Relaxed structures: P-3m1 SrMg2Sb2(0001) on Pm-3m SrTiO3(100)

5 cells of SrMg2Sb2(0001) on 6 of SrTiO3(100), with [1-100] along [010]; the film is strained by −0.7% and −4.4% in the plane and +1.7% along its normal. The learned potential PET-MAD placed the film on the substrate, for up to three pairs of terminations. DFT then relaxed up to 6 Å on each side of the interface, with the rest of the substrate held and the rest of the film rigid, and the same atoms of each slab alone.

The interface (30 Mg, 90 O, 30 Sb, 45 Sr and 30 Ti atoms), relaxed in r2SCAN+rVV10:
225
Lattice="-7.804 0 0 -3.902 -11.7059 0 0 0 56" pbc="T T F"
O -9.758 -9.758 7.429
O -5.856 -9.758 7.429
O -5.856 -5.856 7.429
O -1.954 -5.856 7.429
O -5.856 -1.954 7.429
O -1.954 -1.954 7.429
Sr -11.702 -11.704 7.638
Sr -7.8 -11.704 7.638
Sr -7.8 -7.802 7.638
Sr -3.898 -7.802 7.638
Sr -7.8 -3.9 7.638
Sr -3.898 -3.9 7.638
Ti -9.754 -9.754 9.33
Ti -5.852 -9.754 9.33
Ti -5.852 -5.852 9.33
Ti -1.95 -5.852 9.33
Ti -5.852 -1.95 9.33
Ti -1.95 -1.95 9.33
O -7.805 -9.757 9.376
O -3.903 -9.757 9.376
O -9.756 -7.806 9.374
O -5.854 -7.806 9.374
O -7.805 -5.855 9.376
O -3.903 -5.855 9.376
O -5.854 -3.904 9.374
O -1.952 -3.904 9.374
O -7.805 -1.953 9.376
O -3.903 -1.953 9.376
O -5.854 -0.002 9.374
O -1.952 -0.002 9.374
O -9.756 -9.757 11.341
O -5.854 -9.757 11.341
O -5.854 -5.855 11.341
O -1.952 -5.855 11.341
O -5.854 -1.953 11.341
O -1.952 -1.953 11.341
Sr -7.802 -7.803 11.383
Sr -3.9 -7.803 11.383
Sr -7.802 -3.901 11.383
Sr -3.9 -3.901 11.383
Sr -7.802 0.001 11.383
Sr -3.9 0.001 11.383
Ti -9.755 -9.755 13.276
O -7.804 -9.755 13.276
Ti -5.853 -9.755 13.276
O -3.902 -9.755 13.276
O -9.755 -7.804 13.276
O -5.853 -7.804 13.276
O -7.804 -5.853 13.276
Ti -5.853 -5.853 13.276
O -3.902 -5.853 13.276
Ti -1.951 -5.853 13.276
O -5.853 -3.902 13.276
O -1.951 -3.902 13.276
O -7.804 -1.951 13.276
Ti -5.853 -1.951 13.276
O -3.902 -1.951 13.276
Ti -1.951 -1.951 13.276
O -5.853 0 13.276
O -1.951 0 13.276
O -9.755 -9.755 15.227
O -5.853 -9.755 15.227
Sr -7.804 -7.804 15.227
Sr -3.902 -7.804 15.227
O -5.853 -5.853 15.227
O -1.951 -5.853 15.227
Sr -7.804 -3.902 15.227
Sr -3.902 -3.902 15.227
O -5.853 -1.951 15.227
O -1.951 -1.951 15.227
Sr -3.902 0 15.227
Sr 0 0 15.227
Ti -9.755 -9.755 17.178
O -7.804 -9.755 17.178
Ti -5.853 -9.755 17.178
O -3.902 -9.755 17.178
O -9.755 -7.804 17.178
O -5.853 -7.804 17.178
O -7.804 -5.853 17.178
Ti -5.853 -5.853 17.178
O -3.902 -5.853 17.178
Ti -1.951 -5.853 17.178
O -5.853 -3.902 17.178
O -1.951 -3.902 17.178
O -7.804 -1.951 17.178
Ti -5.853 -1.951 17.178
O -3.902 -1.951 17.178
Ti -1.951 -1.951 17.178
O -5.853 0 17.178
O -1.951 0 17.178
O -9.755 -9.755 19.129
O -5.853 -9.755 19.129
Sr -7.804 -7.804 19.129
Sr -3.902 -7.804 19.129
O -5.853 -5.853 19.129
O -1.951 -5.853 19.129
Sr -7.804 -3.902 19.129
Sr -3.902 -3.902 19.129
O -5.853 -1.951 19.129
O -1.951 -1.951 19.129
Sr -3.902 0 19.129
Sr 0 0 19.129
Ti -5.853 -9.758 21.044
O -5.928 -7.797 21.016
O -2.025 -3.902 21.02
Ti -1.952 -1.968 21.041
O -9.817 -11.701 21.098
O -5.788 -11.702 21.125
O -7.807 -9.825 21.074
Ti -9.741 -9.747 21.072
O -3.897 -9.69 21.097
O -9.687 -7.796 21.107
Ti -5.841 -5.884 21.062
O -3.912 -5.922 21.09
Ti -9.742 -5.84 21.067
O -7.816 -5.783 21.083
O -5.786 -3.904 21.102
O -7.802 -2.013 21.096
Ti -5.845 -1.978 21.074
O -3.904 -1.88 21.07
O -5.88 -9.585 22.997
Sr -3.859 -7.799 22.976
O -5.902 -5.911 23.045
Sr -7.767 -3.955 22.977
O -1.981 -2.08 23.003
Sr -7.734 -0.013 22.963
Sr -3.991 -0.037 22.974
O -9.716 -9.718 23.095
Sr -7.803 -7.802 23.057
O -1.991 -5.757 23.057
Sr -3.908 -3.935 23.055
O -5.816 -1.962 23.088
O -6.036 -11.687 24.527
Ti -5.78 -9.902 24.815
Ti -1.839 -1.923 24.831
O -3.929 -10.098 25.035
Ti -9.658 -9.807 25.049
O -5.454 -7.859 24.995
O -10.094 -7.711 25.046
O -7.86 -5.997 25.013
Ti -5.776 -5.968 24.969
Ti -9.709 -5.859 24.99
O -3.964 -5.656 25.001
O -6.192 -3.929 25.021
O -1.526 -3.76 25.026
O -7.816 -1.538 25.024
O -9.598 -11.673 25.08
O -7.765 -9.475 25.133
O -3.876 -2.203 25.136
Ti -5.788 -2.043 25.057
Mg -11.376 -11.703 26.419
Mg -3.852 -7.57 26.404
Mg -7.715 -4.249 26.403
Mg -7.511 -9.094 27.116
Mg -3.62 -2.519 27.137
Sb -6.12 -11.68 27.769
Sb -10.113 -9.479 27.927
Sb -6.178 -6.72 27.899
Sb -2.298 -4.94 27.865
Sb -6.23 -2.21 27.927
Sr -8.755 -11.685 29.943
Sr -4.902 -9.314 29.896
Sr -1.004 -2.342 29.896
Sr -8.785 -7.015 29.962
Sr -4.879 -4.634 29.97
Sb -11.41 -11.68 31.99
Sb -7.508 -9.339 31.99
Sb -3.606 -6.998 31.99
Sb -7.508 -4.656 31.99
Sb -3.606 -2.315 31.99
Mg -6.236 -11.68 32.926
Mg -10.138 -9.339 32.926
Mg -6.236 -6.998 32.926
Mg -2.334 -4.657 32.926
Mg -6.236 -2.315 32.926
Mg -11.379 -11.681 34.903
Mg -7.477 -9.34 34.903
Mg -3.575 -6.998 34.903
Mg -7.477 -4.657 34.903
Mg -3.575 -2.316 34.903
Sb -6.206 -11.681 35.84
Sb -10.108 -9.34 35.84
Sb -6.206 -6.998 35.84
Sb -2.304 -4.657 35.84
Sb -6.206 -2.316 35.84
Sr -8.807 -11.681 37.893
Sr -4.905 -9.34 37.893
Sr -8.807 -6.999 37.893
Sr -4.905 -4.658 37.893
Sr -1.003 -2.317 37.893
Sb -11.41 -11.68 39.945
Sb -7.508 -9.339 39.945
Sb -3.606 -6.998 39.945
Sb -7.508 -4.656 39.945
Sb -3.606 -2.315 39.945
Mg -6.236 -11.68 40.881
Mg -10.138 -9.339 40.881
Mg -6.236 -6.998 40.881
Mg -2.334 -4.657 40.881
Mg -6.236 -2.315 40.881
Mg -11.379 -11.681 42.858
Mg -7.477 -9.34 42.858
Mg -3.575 -6.998 42.858
Mg -7.477 -4.657 42.858
Mg -3.575 -2.316 42.858
Sb -6.206 -11.681 43.795
Sb -10.108 -9.34 43.795
Sb -6.206 -6.998 43.795
Sb -2.304 -4.657 43.795
Sb -6.206 -2.316 43.795
Sr -8.825 -11.682 45.833
Sr -4.923 -9.341 45.833
Sr -8.825 -7 45.833
Sr -4.923 -4.659 45.833
Sr -1.022 -2.317 45.833
Sb -11.435 -11.683 47.971
Sb -7.533 -9.342 47.971
Sb -3.631 -7.001 47.971
Sb -7.533 -4.66 47.971
Sb -3.631 -2.318 47.971
Mg -6.269 -11.681 48.616
Mg -10.171 -9.34 48.616
Mg -6.269 -6.999 48.616
Mg -2.367 -4.657 48.616
Mg -6.269 -2.316 48.616

The strained slab of P-3m1 SrMg2Sb2(0001) alone (30 Mg, 30 Sb and 15 Sr atoms), relaxed in r2SCAN+rVV10:
75
Lattice="-7.804 0 0 -3.902 -11.7059 0 0 0 34.56" pbc="T T F"
Mg -11.39 -11.665 6.555
Mg -7.486 -9.325 6.556
Mg -3.585 -6.983 6.556
Mg -7.487 -4.641 6.556
Mg -3.584 -2.299 6.556
Sb -6.221 -11.665 7.209
Sb -10.123 -9.325 7.203
Sb -6.221 -6.986 7.208
Sb -2.319 -4.643 7.207
Sb -6.221 -2.302 7.207
Sr -8.824 -11.67 9.341
Sr -4.92 -9.329 9.341
Sr -8.823 -6.988 9.341
Sr -4.92 -4.646 9.342
Sr -1.019 -2.304 9.341
Sb -11.447 -11.669 11.379
Sb -7.545 -9.328 11.379
Sb -3.643 -6.987 11.379
Sb -7.545 -4.646 11.379
Sb -3.643 -2.305 11.379
Mg -6.274 -11.669 12.315
Mg -10.175 -9.328 12.315
Mg -6.274 -6.987 12.315
Mg -2.372 -4.646 12.315
Mg -6.274 -2.305 12.315
Mg -11.416 -11.67 14.292
Mg -7.514 -9.329 14.292
Mg -3.612 -6.988 14.292
Mg -7.514 -4.647 14.292
Mg -3.612 -2.305 14.292
Sb -6.243 -11.67 15.229
Sb -10.145 -9.329 15.229
Sb -6.243 -6.988 15.229
Sb -2.341 -4.647 15.229
Sb -6.243 -2.305 15.229
Sr -8.845 -11.671 17.282
Sr -4.943 -9.33 17.282
Sr -8.845 -6.988 17.282
Sr -4.943 -4.647 17.282
Sr -1.041 -2.306 17.282
Sb -11.447 -11.669 19.334
Sb -7.545 -9.328 19.334
Sb -3.643 -6.987 19.334
Sb -7.545 -4.646 19.334
Sb -3.643 -2.305 19.334
Mg -6.274 -11.669 20.27
Mg -10.175 -9.328 20.27
Mg -6.274 -6.987 20.27
Mg -2.372 -4.646 20.27
Mg -6.274 -2.305 20.27
Mg -11.416 -11.67 22.247
Mg -7.514 -9.329 22.247
Mg -3.612 -6.988 22.247
Mg -7.514 -4.647 22.247
Mg -3.612 -2.305 22.247
Sb -6.243 -11.67 23.184
Sb -10.145 -9.329 23.184
Sb -6.243 -6.988 23.184
Sb -2.341 -4.647 23.184
Sb -6.243 -2.305 23.184
Sr -8.863 -11.672 25.222
Sr -4.961 -9.331 25.222
Sr -8.863 -6.989 25.222
Sr -4.961 -4.648 25.222
Sr -1.059 -2.307 25.222
Sb -11.472 -11.673 27.36
Sb -7.57 -9.332 27.36
Sb -3.668 -6.99 27.36
Sb -7.57 -4.649 27.36
Sb -3.668 -2.308 27.36
Mg -6.306 -11.67 28.005
Mg -10.208 -9.329 28.005
Mg -6.306 -6.988 28.005
Mg -2.404 -4.647 28.005
Mg -6.306 -2.306 28.005

The interface (30 Mg, 90 O, 30 Sb, 45 Sr and 30 Ti atoms), relaxed in r2SCAN+rVV10:
225
Lattice="-7.804 0 0 -3.902 -11.7059 0 0 0 56" pbc="T T F"
O -9.717 -11.671 7.324
O -5.815 -11.671 7.324
O -7.758 -9.727 7.331
O -3.856 -9.727 7.331
O -9.717 -7.77 7.324
O -5.815 -7.77 7.324
O -7.758 -5.825 7.331
O -3.856 -5.825 7.331
O -5.815 -3.868 7.324
O -1.913 -3.868 7.324
O -7.758 -1.923 7.331
O -3.856 -1.923 7.331
Ti -9.816 -9.801 7.418
Ti -5.914 -9.801 7.418
Ti -5.914 -5.899 7.418
Ti -2.012 -5.899 7.418
Ti -5.914 -1.997 7.418
Ti -2.012 -1.997 7.418
Sr -7.839 -7.82 9.158
Sr -3.937 -7.82 9.158
Sr -7.839 -3.918 9.158
Sr -3.937 -3.918 9.158
Sr -3.937 -0.016 9.158
Sr -0.035 -0.016 9.158
O -9.736 -9.749 9.259
O -5.834 -9.749 9.259
O -9.736 -5.847 9.259
O -5.834 -5.847 9.259
O -5.834 -1.945 9.259
O -1.932 -1.945 9.259
Ti -9.798 -9.758 11.227
O -7.782 -9.754 11.209
Ti -5.896 -9.758 11.227
O -3.88 -9.754 11.209
O -9.727 -7.803 11.21
O -5.825 -7.803 11.21
O -7.782 -5.852 11.209
Ti -5.896 -5.856 11.227
O -3.88 -5.852 11.209
Ti -1.994 -5.856 11.227
O -5.825 -3.901 11.21
O -1.923 -3.901 11.21
O -7.782 -1.95 11.209
Ti -5.896 -1.954 11.227
O -3.88 -1.95 11.209
Ti -1.994 -1.954 11.227
O -5.825 0 11.21
O -1.923 0 11.21
O -9.755 -9.755 13.148
O -5.853 -9.755 13.148
Sr -7.804 -7.804 13.148
Sr -3.902 -7.804 13.148
O -5.853 -5.853 13.148
O -1.951 -5.853 13.148
Sr -7.804 -3.902 13.148
Sr -3.902 -3.902 13.148
O -5.853 -1.951 13.148
O -1.951 -1.951 13.148
Sr -3.902 0 13.148
Sr 0 0 13.148
Ti -9.755 -9.755 15.099
O -7.804 -9.755 15.099
Ti -5.853 -9.755 15.099
O -3.902 -9.755 15.099
O -9.755 -7.804 15.099
O -5.853 -7.804 15.099
O -7.804 -5.853 15.099
Ti -5.853 -5.853 15.099
O -3.902 -5.853 15.099
Ti -1.951 -5.853 15.099
O -5.853 -3.902 15.099
O -1.951 -3.902 15.099
O -7.804 -1.951 15.099
Ti -5.853 -1.951 15.099
O -3.902 -1.951 15.099
Ti -1.951 -1.951 15.099
O -5.853 0 15.099
O -1.951 0 15.099
O -9.755 -9.755 17.05
O -5.853 -9.755 17.05
Sr -7.804 -7.804 17.05
Sr -3.902 -7.804 17.05
O -5.853 -5.853 17.05
O -1.951 -5.853 17.05
Sr -7.804 -3.902 17.05
Sr -3.902 -3.902 17.05
O -5.853 -1.951 17.05
O -1.951 -1.951 17.05
Sr -3.902 0 17.05
Sr 0 0 17.05
Ti -9.755 -9.755 19.001
O -7.804 -9.755 19.001
Ti -5.853 -9.755 19.001
O -3.902 -9.755 19.001
O -9.755 -7.804 19.001
O -5.853 -7.804 19.001
O -7.804 -5.853 19.001
Ti -5.853 -5.853 19.001
O -3.902 -5.853 19.001
Ti -1.951 -5.853 19.001
O -5.853 -3.902 19.001
O -1.951 -3.902 19.001
O -7.804 -1.951 19.001
Ti -5.853 -1.951 19.001
O -3.902 -1.951 19.001
Ti -1.951 -1.951 19.001
O -5.853 0 19.001
O -1.951 0 19.001
Sr -7.787 -11.704 20.902
Sr -3.906 -11.703 20.923
O -5.823 -9.776 20.897
Sr -7.787 -7.814 20.907
Sr -3.901 -7.812 20.908
Sr -7.796 -3.903 20.925
Sr -3.902 -3.904 20.919
O -1.927 -1.97 20.95
O -9.798 -9.756 20.957
O -9.74 -5.85 20.968
O -5.844 -5.835 20.955
O -5.901 -1.964 20.975
O -7.823 -9.771 22.768
O -5.831 -7.819 22.793
O -3.919 -1.955 22.836
O -1.928 -0.021 22.827
Ti -9.727 -9.759 22.908
Ti -5.83 -9.766 22.908
O -3.876 -9.765 22.95
O -9.741 -7.794 22.945
O -7.784 -5.87 22.925
Ti -5.835 -5.902 22.926
O -3.882 -5.866 22.916
Ti -9.724 -5.846 22.937
O -1.932 -3.889 22.899
Ti -1.955 -1.929 22.913
O -5.856 -3.94 22.952
O -7.812 -1.954 23.005
Ti -5.851 -1.942 22.951
O -5.875 -0.009 22.966
Sr -7.801 -11.63 24.633
Sr -3.911 -3.956 24.6
O -5.984 -9.79 24.706
Sr -7.747 -7.864 24.663
Sr -3.843 -7.876 24.678
Sr -7.763 -3.885 24.674
Sr -3.952 -11.613 24.847
O -9.626 -9.724 24.91
O -5.814 -6.097 24.915
O -1.911 -5.71 24.918
O -5.78 -2.038 24.916
O -2.127 -1.866 24.883
Mg -2.405 -1.852 26.811
Mg -9.561 -9.618 26.945
Mg -5.702 -6.546 26.919
Mg -1.807 -5.409 26.913
Mg -5.695 -2.194 26.909
Sb -4.381 -9.322 27.729
Sb -4.206 -4.486 27.912
Sb -8.115 -7.37 27.993
Sb -8.103 -2.885 27.98
Sb -4.225 -0.126 27.966
Sr -6.969 -0.143 29.867
Sr -6.804 -9.58 30
Sr -2.986 -7.232 29.965
Sr -6.843 -4.951 30.09
Sr -2.946 -2.509 30.173
Sb -9.485 -9.569 32.076
Sb -5.583 -7.228 32.076
Sb -1.681 -4.886 32.076
Sb -5.583 -2.545 32.076
Sb -1.681 -0.204 32.076
Mg -4.311 -9.569 33.012
Mg -8.213 -7.228 33.012
Mg -4.311 -4.886 33.012
Mg -8.213 -2.545 33.012
Mg -4.311 -0.204 33.012
Mg -9.454 -9.57 34.989
Mg -5.552 -7.229 34.989
Mg -1.65 -4.887 34.989
Mg -5.552 -2.546 34.989
Mg -1.65 -0.205 34.989
Sb -4.281 -9.57 35.926
Sb -8.183 -7.228 35.926
Sb -4.281 -4.887 35.926
Sb -8.183 -2.546 35.926
Sb -4.281 -0.205 35.926
Sr -6.882 -9.57 37.979
Sr -2.98 -7.229 37.979
Sr -6.882 -4.888 37.979
Sr -2.98 -2.547 37.979
Sr -6.882 -0.205 37.979
Sb -9.485 -9.569 40.031
Sb -5.583 -7.228 40.031
Sb -1.681 -4.886 40.031
Sb -5.583 -2.545 40.031
Sb -1.681 -0.204 40.031
Mg -4.311 -9.569 40.967
Mg -8.213 -7.228 40.967
Mg -4.311 -4.886 40.967
Mg -8.213 -2.545 40.967
Mg -4.311 -0.204 40.967
Mg -9.454 -9.57 42.944
Mg -5.552 -7.229 42.944
Mg -1.65 -4.887 42.944
Mg -5.552 -2.546 42.944
Mg -1.65 -0.205 42.944
Sb -4.281 -9.57 43.881
Sb -8.183 -7.228 43.881
Sb -4.281 -4.887 43.881
Sb -8.183 -2.546 43.881
Sb -4.281 -0.205 43.881
Sr -6.9 -9.571 45.919
Sr -2.998 -7.23 45.919
Sr -6.9 -4.889 45.919
Sr -2.998 -2.547 45.919
Sr -6.9 -0.206 45.919
Sb -9.51 -9.572 48.056
Sb -5.608 -7.231 48.056
Sb -1.706 -4.89 48.056
Sb -5.608 -2.549 48.056
Sb -1.706 -0.207 48.056
Mg -4.344 -9.57 48.702
Mg -8.246 -7.229 48.702
Mg -4.344 -4.887 48.702
Mg -8.246 -2.546 48.702
Mg -4.344 -0.205 48.702
